Relaxed structures from a DFT study of these cases:
- the etch step (*O)2(*SiH)SiH + H2O2(g) → (*O)(*SiH)SiH(OH) + *OOH (H2O2 breaking the Si-O back bond; O inserted in two of its back bonds) on Si(100)-(2×1), with one H on each dimer atom
- the etch step H2O2(g) → OH (on the site's neighbour Si) + OH (on the site's own Si), with the surface's Si-Si parted (the first reaction of H2O2 near the Si-O back bond of (*O)2(*SiH)SiH; O inserted in two of its back bonds) on Si(100)-(2×1), with one H on each dimer atom

They can include metastable forms, forms that only their symmetry keeps from distorting, and reference structures, such as a clean host or a free molecule. Many lattices were held, and may come from another functional. Learned potentials proposed many of the starting structures, and made any amorphous part.

A slab (26 H, 4 O and 56 Si atoms), relaxed in r2SCAN+rVV10 with the first 32 atoms held:
86
Lattice="10.8715 0 0 0 10.8715 0 0 0 25" pbc="T T F"
H 0.806 0.806 6.005
H 6.239 0.804 6
H 1.912 1.912 6.005
H 7.35 1.914 6
H 3.524 3.524 6.005
H 8.957 3.522 6
H 4.63 4.63 6.005
H 10.068 4.632 6
H 0.804 6.239 6
H 6.242 6.242 6.005
H 7.348 7.348 6.005
H 1.914 7.35 6
H 3.522 8.957 6
H 8.959 8.959 6.005
H 4.632 10.068 6
H 10.066 10.066 6.005
Si 0 0 6.928
Si 5.436 0 6.928
Si 2.718 2.718 6.928
Si 8.154 2.718 6.928
Si 0 5.436 6.928
Si 5.436 5.436 6.928
Si 2.718 8.154 6.928
Si 8.154 8.154 6.928
Si 4.077 1.359 8.287
Si 9.513 1.359 8.287
Si 1.359 4.077 8.287
Si 6.795 4.077 8.287
Si 4.077 6.795 8.287
Si 9.513 6.795 8.287
Si 1.359 9.513 8.287
Si 6.795 9.513 8.287
Si 8.129 0.03 9.636
Si 5.449 2.716 9.643
Si 10.847 2.739 9.637
Si 8.146 5.424 9.642
Si 2.701 5.459 9.645
Si 0.051 8.116 9.635
Si 2.745 10.837 9.645
Si 5.413 8.168 9.651
Si 1.363 1.354 10.908
Si 4.078 4.097 10.941
Si 9.535 9.507 10.867
Si 9.479 4.072 11.044
Si 6.761 6.783 10.961
Si 6.785 1.382 11.065
Si 1.384 6.785 11.1
Si 4.075 9.488 11.097
Si 2.722 2.718 12.223
Si 8.189 8.159 12.179
Si 0.003 10.856 12.204
Si 5.393 5.435 12.338
Si 5.432 0.018 12.449
Si 10.83 5.422 12.421
Si 8.138 2.735 12.479
Si 2.742 8.126 12.552
Si 1.267 3.888 13.638
Si 6.993 9.552 13.612
Si 9.567 1.258 13.668
Si 3.993 1.425 13.712
Si 9.454 6.879 13.679
Si 1.282 9.588 13.71
Si 6.735 4.163 13.782
Si 4.345 6.909 13.883
O 2.102 4.738 14.762
Si 2.193 0.5 14.931
Si 0.433 2.132 14.902
Si 6.186 7.853 14.899
Si 10.373 8.657 14.921
Si 8.706 10.386 14.916
Si 5.062 3.054 15.023
Si 7.706 5.991 14.952
O 3.986 6.211 15.377
Si 3.451 4.686 15.671
H 2.57 0.131 16.328
H 5.612 2.418 16.259
H 0.066 2.589 16.276
H 8.143 5.654 16.334
H 5.764 8.289 16.262
H 10.746 8.264 16.311
H 8.262 10.761 16.291
H 3.043 4.573 17.09
H 4.862 6.574 17.221
O 5.682 4.901 17.451
O 5.342 6.21 17.988
H 5.259 4.328 18.108

A slab (26 H, 4 O and 56 Si atoms), relaxed in r2SCAN+rVV10 with the first 32 atoms held:
86
Lattice="10.8715 0 0 0 10.8715 0 0 0 25" pbc="T T F"
H 0.806 0.806 6.005
H 6.239 0.804 6
H 1.912 1.912 6.005
H 7.35 1.914 6
H 3.524 3.524 6.005
H 8.957 3.522 6
H 4.63 4.63 6.005
H 10.068 4.632 6
H 0.804 6.239 6
H 6.242 6.242 6.005
H 7.348 7.348 6.005
H 1.914 7.35 6
H 3.522 8.957 6
H 8.959 8.959 6.005
H 4.632 10.068 6
H 10.066 10.066 6.005
Si 0 0 6.928
Si 5.436 0 6.928
Si 2.718 2.718 6.928
Si 8.154 2.718 6.928
Si 0 5.436 6.928
Si 5.436 5.436 6.928
Si 2.718 8.154 6.928
Si 8.154 8.154 6.928
Si 4.077 1.359 8.287
Si 9.513 1.359 8.287
Si 1.359 4.077 8.287
Si 6.795 4.077 8.287
Si 4.077 6.795 8.287
Si 9.513 6.795 8.287
Si 1.359 9.513 8.287
Si 6.795 9.513 8.287
Si 8.127 0.024 9.638
Si 5.455 2.706 9.648
Si 10.858 2.741 9.641
Si 2.7 5.454 9.642
Si 0.035 8.117 9.635
Si 5.428 8.151 9.643
Si 2.734 10.869 9.614
Si 8.148 5.422 9.676
Si 1.363 1.354 10.921
Si 4.067 4.08 10.94
Si 9.508 9.49 10.884
Si 6.718 6.747 11.014
Si 4.104 9.555 10.993
Si 6.796 1.373 11.075
Si 9.536 4.085 11.075
Si 1.383 6.792 11.083
Si 2.759 2.683 12.247
Si 8.17 8.124 12.211
Si 10.849 10.862 12.199
Si 5.29 5.408 12.413
Si 2.742 8.256 12.375
Si 5.436 10.86 12.447
Si 8.154 2.749 12.456
Si 0.043 5.416 12.501
Si 9.535 1.247 13.673
Si 4.026 1.39 13.747
Si 1.37 3.83 13.72
Si 9.462 6.854 13.709
Si 6.935 9.47 13.666
Si 1.284 9.597 13.667
Si 6.719 4.124 13.773
Si 4.162 7.037 13.789
Si 2.198 0.467 14.936
Si 0.42 2.086 14.918
O 2.389 4.381 14.92
Si 7.683 5.94 14.943
Si 6.079 7.727 14.925
Si 10.389 8.657 14.901
Si 8.686 10.347 14.915
Si 5.591 2.53 15.107
O 3.114 6.833 15.075
H 6.623 1.489 15.379
Si 2.463 5.634 15.925
H 2.551 0.046 16.323
H 0.066 2.55 16.293
H 8.06 5.602 16.347
H 5.684 8.114 16.314
H 10.776 8.305 16.298
H 8.312 10.709 16.312
H 1.158 6.048 16.46
O 5.098 3.001 16.591
H 4.48 3.742 16.717
O 3.452 5.124 17.132
H 3.785 5.756 17.774

A slab (26 H, 4 O and 56 Si atoms), relaxed in r2SCAN+rVV10 with the first 32 atoms held:
86
Lattice="10.8715 0 0 0 10.8715 0 0 0 25" pbc="T T F"
H 0.806 0.806 6.005
H 6.239 0.804 6
H 1.912 1.912 6.005
H 7.35 1.914 6
H 3.524 3.524 6.005
H 8.957 3.522 6
H 4.63 4.63 6.005
H 10.068 4.632 6
H 0.804 6.239 6
H 6.242 6.242 6.005
H 7.348 7.348 6.005
H 1.914 7.35 6
H 3.522 8.957 6
H 8.959 8.959 6.005
H 4.632 10.068 6
H 10.066 10.066 6.005
Si 0 0 6.928
Si 5.436 0 6.928
Si 2.718 2.718 6.928
Si 8.154 2.718 6.928
Si 0 5.436 6.928
Si 5.436 5.436 6.928
Si 2.718 8.154 6.928
Si 8.154 8.154 6.928
Si 4.077 1.359 8.287
Si 9.513 1.359 8.287
Si 1.359 4.077 8.287
Si 6.795 4.077 8.287
Si 4.077 6.795 8.287
Si 9.513 6.795 8.287
Si 1.359 9.513 8.287
Si 6.795 9.513 8.287
Si 8.127 0.025 9.638
Si 5.446 2.706 9.638
Si 10.852 2.742 9.645
Si 8.168 5.417 9.647
Si 2.696 5.456 9.643
Si 0.043 8.109 9.633
Si 5.416 8.172 9.644
Si 2.736 10.861 9.645
Si 1.368 1.379 10.938
Si 4.072 4.085 10.93
Si 6.781 6.787 10.938
Si 9.524 9.492 10.87
Si 6.779 1.374 11.064
Si 9.512 4.079 11.076
Si 1.374 6.779 11.097
Si 4.078 9.519 11.065
Si 8.186 8.145 12.205
Si 10.867 10.847 12.189
Si 2.737 2.742 12.279
Si 5.408 5.431 12.275
Si 5.425 0.014 12.463
Si 8.131 2.734 12.461
Si 0.002 5.421 12.499
Si 2.735 8.162 12.477
Si 9.5 1.201 13.629
Si 6.935 9.495 13.642
Si 6.723 4.163 13.744
Si 4.297 6.901 13.747
Si 9.447 6.865 13.725
Si 1.278 9.581 13.691
Si 3.999 1.424 13.751
Si 1.255 3.825 13.751
Si 2.176 0.479 14.931
Si 0.346 2.03 14.883
Si 6.094 7.778 14.901
Si 10.358 8.674 14.914
Si 8.652 10.359 14.912
Si 5.079 3.079 15.031
Si 7.666 5.966 14.954
O 3.67 6.173 15.089
O 1.953 4.351 15.174
Si 3.455 4.695 15.724
H 10.849 2.505 16.249
H 2.528 0.092 16.329
H 5.67 2.492 16.271
H 0.543 4.996 16.261
H 8.029 5.598 16.35
H 5.631 8.158 16.267
H 10.726 8.372 16.33
H 8.258 10.768 16.29
O 0.001 5.569 16.834
H 0.957 7.168 17.125
H 3.421 4.773 17.196
O 1.074 6.284 17.508

A slab (26 H, 4 O and 56 Si atoms), relaxed in r2SCAN+rVV10 with the first 32 atoms held:
86
Lattice="10.8715 0 0 0 10.8715 0 0 0 25" pbc="T T F"
H 0.806 0.806 6.005
H 6.239 0.804 6
H 1.912 1.912 6.005
H 7.35 1.914 6
H 3.524 3.524 6.005
H 8.957 3.522 6
H 4.63 4.63 6.005
H 10.068 4.632 6
H 0.804 6.239 6
H 6.242 6.242 6.005
H 7.348 7.348 6.005
H 1.914 7.35 6
H 3.522 8.957 6
H 8.959 8.959 6.005
H 4.632 10.068 6
H 10.066 10.066 6.005
Si 0 0 6.928
Si 5.436 0 6.928
Si 2.718 2.718 6.928
Si 8.154 2.718 6.928
Si 0 5.436 6.928
Si 5.436 5.436 6.928
Si 2.718 8.154 6.928
Si 8.154 8.154 6.928
Si 4.077 1.359 8.287
Si 9.513 1.359 8.287
Si 1.359 4.077 8.287
Si 6.795 4.077 8.287
Si 4.077 6.795 8.287
Si 9.513 6.795 8.287
Si 1.359 9.513 8.287
Si 6.795 9.513 8.287
Si 8.127 0.025 9.638
Si 5.446 2.706 9.638
Si 10.853 2.742 9.647
Si 8.17 5.417 9.647
Si 2.693 5.457 9.643
Si 0.041 8.109 9.633
Si 5.416 8.173 9.644
Si 2.736 10.862 9.645
Si 1.368 1.379 10.941
Si 4.07 4.085 10.928
Si 6.786 6.79 10.936
Si 9.524 9.493 10.871
Si 6.78 1.376 11.063
Si 9.514 4.08 11.079
Si 1.367 6.777 11.098
Si 4.077 9.52 11.065
Si 8.188 8.146 12.209
Si 10.868 10.844 12.19
Si 2.737 2.744 12.282
Si 5.41 5.431 12.264
Si 5.428 0.015 12.462
Si 8.133 2.733 12.462
Si 10.868 5.424 12.509
Si 2.726 8.164 12.471
Si 9.5 1.197 13.631
Si 6.941 9.503 13.643
Si 6.723 4.167 13.739
Si 4.298 6.905 13.725
Si 9.445 6.872 13.737
Si 1.27 9.573 13.695
Si 3.999 1.421 13.751
Si 1.252 3.824 13.757
Si 2.178 0.469 14.929
Si 0.351 2.022 14.881
Si 7.652 5.979 14.947
Si 6.082 7.789 14.889
Si 10.369 8.663 14.947
Si 8.663 10.352 14.919
Si 5.09 3.07 15.03
O 3.681 6.163 15.065
O 1.964 4.344 15.18
Si 3.474 4.691 15.708
H 0.608 5.022 16.222
H 2.531 0.09 16.328
H 5.689 2.496 16.273
H 10.859 2.478 16.256
H 5.611 8.158 16.255
H 10.755 8.328 16.343
H 8.256 10.779 16.289
H 7.96 5.613 16.357
O 10.647 5.475 16.459
H 3.405 4.814 17.181
H 9.63 4.275 17.499
O 10.354 4.869 17.746

A slab (26 H, 4 O and 56 Si atoms), relaxed in r2SCAN+rVV10 with the first 32 atoms held:
86
Lattice="10.8715 0 0 0 10.8715 0 0 0 25" pbc="T T F"
H 0.806 0.806 6.005
H 6.239 0.804 6
H 1.912 1.912 6.005
H 7.35 1.914 6
H 3.524 3.524 6.005
H 8.957 3.522 6
H 4.63 4.63 6.005
H 10.068 4.632 6
H 0.804 6.239 6
H 6.242 6.242 6.005
H 7.348 7.348 6.005
H 1.914 7.35 6
H 3.522 8.957 6
H 8.959 8.959 6.005
H 4.632 10.068 6
H 10.066 10.066 6.005
Si 0 0 6.928
Si 5.436 0 6.928
Si 2.718 2.718 6.928
Si 8.154 2.718 6.928
Si 0 5.436 6.928
Si 5.436 5.436 6.928
Si 2.718 8.154 6.928
Si 8.154 8.154 6.928
Si 4.077 1.359 8.287
Si 9.513 1.359 8.287
Si 1.359 4.077 8.287
Si 6.795 4.077 8.287
Si 4.077 6.795 8.287
Si 9.513 6.795 8.287
Si 1.359 9.513 8.287
Si 6.795 9.513 8.287
Si 2.732 -0.001 9.646
Si 8.124 0.027 9.636
Si 5.445 2.704 9.641
Si 10.854 2.741 9.648
Si 8.175 5.413 9.645
Si 2.698 5.451 9.643
Si 0.041 8.107 9.633
Si 5.415 8.175 9.641
Si 4.065 4.076 10.937
Si 6.787 6.787 10.925
Si 9.521 9.495 10.864
Si 1.371 1.388 10.953
Si 6.78 1.373 11.069
Si 9.515 4.074 11.084
Si 1.371 6.77 11.092
Si 4.082 9.533 11.058
Si 8.177 8.152 12.196
Si 10.864 10.844 12.184
Si 2.729 2.754 12.315
Si 5.422 5.424 12.253
Si 2.736 8.169 12.444
Si 5.425 0.022 12.474
Si 8.131 2.728 12.471
Si 0.006 5.413 12.508
Si 9.497 1.185 13.638
Si 6.71 4.155 13.748
Si 4.298 6.902 13.691
Si 9.442 6.869 13.701
Si 6.932 9.492 13.65
Si 1.275 9.566 13.67
Si 4 1.427 13.778
Si 1.247 3.837 13.812
Si 2.182 0.439 14.931
Si 0.354 1.999 14.886
Si 7.662 5.968 14.93
Si 6.076 7.767 14.889
Si 10.375 8.648 14.916
Si 8.664 10.332 14.922
O 3.61 6.149 14.976
Si 5.07 3.09 15.067
O 1.92 4.342 15.245
Si 3.437 4.712 15.714
H 10.85 2.441 16.268
H 5.679 2.525 16.307
H 8.042 5.611 16.329
H 5.601 8.129 16.257
H 10.767 8.275 16.307
H 8.266 10.746 16.298
H 2.512 10.867 16.313
H 3.468 5.026 17.166
O 2.811 2.532 17.375
H 1.844 2.634 17.393
H 3.455 3.842 18.566
O 3.172 2.924 18.722

A slab (26 H, 4 O and 56 Si atoms), relaxed in r2SCAN+rVV10 with the first 32 atoms held:
86
Lattice="10.8715 0 0 0 10.8715 0 0 0 25" pbc="T T F"
H 0.806 0.806 6.005
H 6.239 0.804 6
H 1.912 1.912 6.005
H 7.35 1.914 6
H 3.524 3.524 6.005
H 8.957 3.522 6
H 4.63 4.63 6.005
H 10.068 4.632 6
H 0.804 6.239 6
H 6.242 6.242 6.005
H 7.348 7.348 6.005
H 1.914 7.35 6
H 3.522 8.957 6
H 8.959 8.959 6.005
H 4.632 10.068 6
H 10.066 10.066 6.005
Si 0 0 6.928
Si 5.436 0 6.928
Si 2.718 2.718 6.928
Si 8.154 2.718 6.928
Si 0 5.436 6.928
Si 5.436 5.436 6.928
Si 2.718 8.154 6.928
Si 8.154 8.154 6.928
Si 4.077 1.359 8.287
Si 9.513 1.359 8.287
Si 1.359 4.077 8.287
Si 6.795 4.077 8.287
Si 4.077 6.795 8.287
Si 9.513 6.795 8.287
Si 1.359 9.513 8.287
Si 6.795 9.513 8.287
Si 8.128 0.03 9.637
Si 5.451 2.715 9.643
Si 10.848 2.738 9.637
Si 8.145 5.426 9.642
Si 2.701 5.459 9.645
Si 0.051 8.115 9.635
Si 2.745 10.837 9.645
Si 5.412 8.169 9.65
Si 1.365 1.355 10.909
Si 4.078 4.096 10.94
Si 9.535 9.508 10.867
Si 9.48 4.074 11.043
Si 6.76 6.784 10.961
Si 6.786 1.382 11.066
Si 1.384 6.786 11.1
Si 4.076 9.491 11.096
Si 2.727 2.715 12.225
Si 8.19 8.159 12.181
Si 0.004 10.857 12.203
Si 5.387 5.438 12.335
Si 5.43 0.023 12.45
Si 10.836 5.417 12.421
Si 8.139 2.739 12.479
Si 2.74 8.13 12.548
Si 1.275 3.887 13.64
Si 6.997 9.56 13.608
Si 9.571 1.264 13.667
Si 4.003 1.434 13.722
Si 9.467 6.883 13.68
Si 1.285 9.593 13.709
Si 6.722 4.16 13.777
Si 4.333 6.909 13.879
O 2.119 4.743 14.748
Si 2.202 0.5 14.933
Si 0.441 2.13 14.904
Si 7.691 6.003 14.92
Si 6.173 7.864 14.884
Si 10.377 8.665 14.923
Si 8.708 10.392 14.915
Si 5.059 3.065 15.047
O 3.979 6.226 15.376
Si 3.449 4.702 15.695
H 2.57 0.127 16.33
H 5.634 2.434 16.272
H 0.066 2.588 16.274
H 8.101 5.663 16.322
H 5.764 8.286 16.255
H 10.742 8.276 16.316
H 8.268 10.765 16.291
H 3.021 4.595 17.102
H 4.83 6.658 17.262
H 6.512 5.037 17.362
O 5.561 4.944 17.541
O 5.249 6.266 18.05

A slab (26 H, 4 O and 56 Si atoms), relaxed in r2SCAN+rVV10 with the first 32 atoms held:
86
Lattice="10.8715 0 0 0 10.8715 0 0 0 25" pbc="T T F"
H 0.806 0.806 6.005
H 6.239 0.804 6
H 1.912 1.912 6.005
H 7.35 1.914 6
H 3.524 3.524 6.005
H 8.957 3.522 6
H 4.63 4.63 6.005
H 10.068 4.632 6
H 0.804 6.239 6
H 6.242 6.242 6.005
H 7.348 7.348 6.005
H 1.914 7.35 6
H 3.522 8.957 6
H 8.959 8.959 6.005
H 4.632 10.068 6
H 10.066 10.066 6.005
Si 0 0 6.928
Si 5.436 0 6.928
Si 2.718 2.718 6.928
Si 8.154 2.718 6.928
Si 0 5.436 6.928
Si 5.436 5.436 6.928
Si 2.718 8.154 6.928
Si 8.154 8.154 6.928
Si 4.077 1.359 8.287
Si 9.513 1.359 8.287
Si 1.359 4.077 8.287
Si 6.795 4.077 8.287
Si 4.077 6.795 8.287
Si 9.513 6.795 8.287
Si 1.359 9.513 8.287
Si 6.795 9.513 8.287
Si 8.128 0.023 9.636
Si 5.456 2.705 9.646
Si 10.851 2.749 9.642
Si 2.7 5.453 9.642
Si 0.037 8.115 9.637
Si 5.426 8.153 9.64
Si 2.733 10.867 9.616
Si 8.157 5.42 9.676
Si 1.355 1.359 10.911
Si 4.069 4.079 10.935
Si 9.511 9.493 10.883
Si 6.731 6.757 11
Si 4.089 9.537 11.001
Si 6.799 1.372 11.072
Si 9.542 4.094 11.096
Si 1.381 6.785 11.088
Si 10.841 0.006 12.192
Si 2.76 2.673 12.235
Si 8.183 8.12 12.211
Si 5.305 5.419 12.385
Si 2.709 8.251 12.397
Si 5.446 10.837 12.429
Si 8.146 2.753 12.465
Si 0.067 5.417 12.535
Si 9.542 1.269 13.67
Si 4.033 1.355 13.709
Si 9.476 6.866 13.726
Si 6.942 9.468 13.655
Si 1.25 9.606 13.666
Si 1.423 3.831 13.751
Si 6.714 4.143 13.762
Si 4.203 7.065 13.767
Si 2.201 0.454 14.923
Si 0.436 2.086 14.93
O 2.454 4.452 14.925
Si 7.698 5.937 14.947
Si 6.115 7.728 14.947
Si 10.365 8.689 14.928
Si 8.664 10.381 14.911
Si 5.271 2.827 15.061
O 1.908 6.955 15.178
H 1.807 5.981 15.258
O 3.38 7.008 15.258
H 6.03 2.029 16.072
Si 3.468 3.888 16.126
H 2.564 0.037 16.307
H 0.068 2.52 16.31
H 8.07 5.579 16.347
H 5.724 8.139 16.325
H 10.724 8.369 16.335
H 8.25 10.771 16.29
H 3.825 5.981 16.731
H 2.755 2.845 16.906
O 3.782 5.105 17.154

A slab (26 H, 4 O and 56 Si atoms), relaxed in r2SCAN+rVV10 with the first 32 atoms held:
86
Lattice="10.8715 0 0 0 10.8715 0 0 0 25" pbc="T T F"
H 0.806 0.806 6.005
H 6.239 0.804 6
H 1.912 1.912 6.005
H 7.35 1.914 6
H 3.524 3.524 6.005
H 8.957 3.522 6
H 4.63 4.63 6.005
H 10.068 4.632 6
H 0.804 6.239 6
H 6.242 6.242 6.005
H 7.348 7.348 6.005
H 1.914 7.35 6
H 3.522 8.957 6
H 8.959 8.959 6.005
H 4.632 10.068 6
H 10.066 10.066 6.005
Si 0 0 6.928
Si 5.436 0 6.928
Si 2.718 2.718 6.928
Si 8.154 2.718 6.928
Si 0 5.436 6.928
Si 5.436 5.436 6.928
Si 2.718 8.154 6.928
Si 8.154 8.154 6.928
Si 4.077 1.359 8.287
Si 9.513 1.359 8.287
Si 1.359 4.077 8.287
Si 6.795 4.077 8.287
Si 4.077 6.795 8.287
Si 9.513 6.795 8.287
Si 1.359 9.513 8.287
Si 6.795 9.513 8.287
Si 8.125 0.025 9.633
Si 5.456 2.708 9.65
Si 10.852 2.748 9.639
Si 2.7 5.452 9.642
Si 0.036 8.116 9.636
Si 5.43 8.149 9.639
Si 2.735 10.866 9.612
Si 8.153 5.42 9.686
Si 1.355 1.353 10.902
Si 4.059 4.073 10.943
Si 9.499 9.487 10.877
Si 6.714 6.751 11.018
Si 4.109 9.549 10.99
Si 6.803 1.374 11.074
Si 9.551 4.092 11.099
Si 1.388 6.792 11.084
Si 10.828 0.007 12.176
Si 2.746 2.665 12.234
Si 8.175 8.119 12.215
Si 5.282 5.408 12.414
Si 2.742 8.256 12.374
Si 5.46 10.837 12.436
Si 8.153 2.752 12.466
Si 0.082 5.418 12.532
Si 1.272 9.617 13.623
Si 9.562 1.279 13.677
Si 4.04 1.355 13.704
Si 9.468 6.847 13.711
Si 6.948 9.461 13.678
Si 1.46 3.87 13.766
Si 6.716 4.13 13.771
Si 4.149 7.034 13.798
O 2.579 4.441 14.848
Si 2.198 0.465 14.907
Si 0.456 2.119 14.932
Si 7.682 5.94 14.945
Si 6.077 7.721 14.945
Si 10.39 8.668 14.878
Si 8.696 10.377 14.918
Si 5.303 2.788 15.076
O 3.053 6.791 15.13
O 3.08 8.125 15.783
H 2.122 8.25 15.905
H 6.085 1.961 16.044
Si 3.505 3.889 16.101
H 2.539 0.021 16.292
H 0.069 2.5 16.322
H 8.064 5.589 16.344
H 5.735 8.11 16.341
H 10.838 8.31 16.264
H 8.317 10.74 16.314
H 3.727 5.977 16.716
H 2.74 2.871 16.87
O 3.87 5.106 17.117
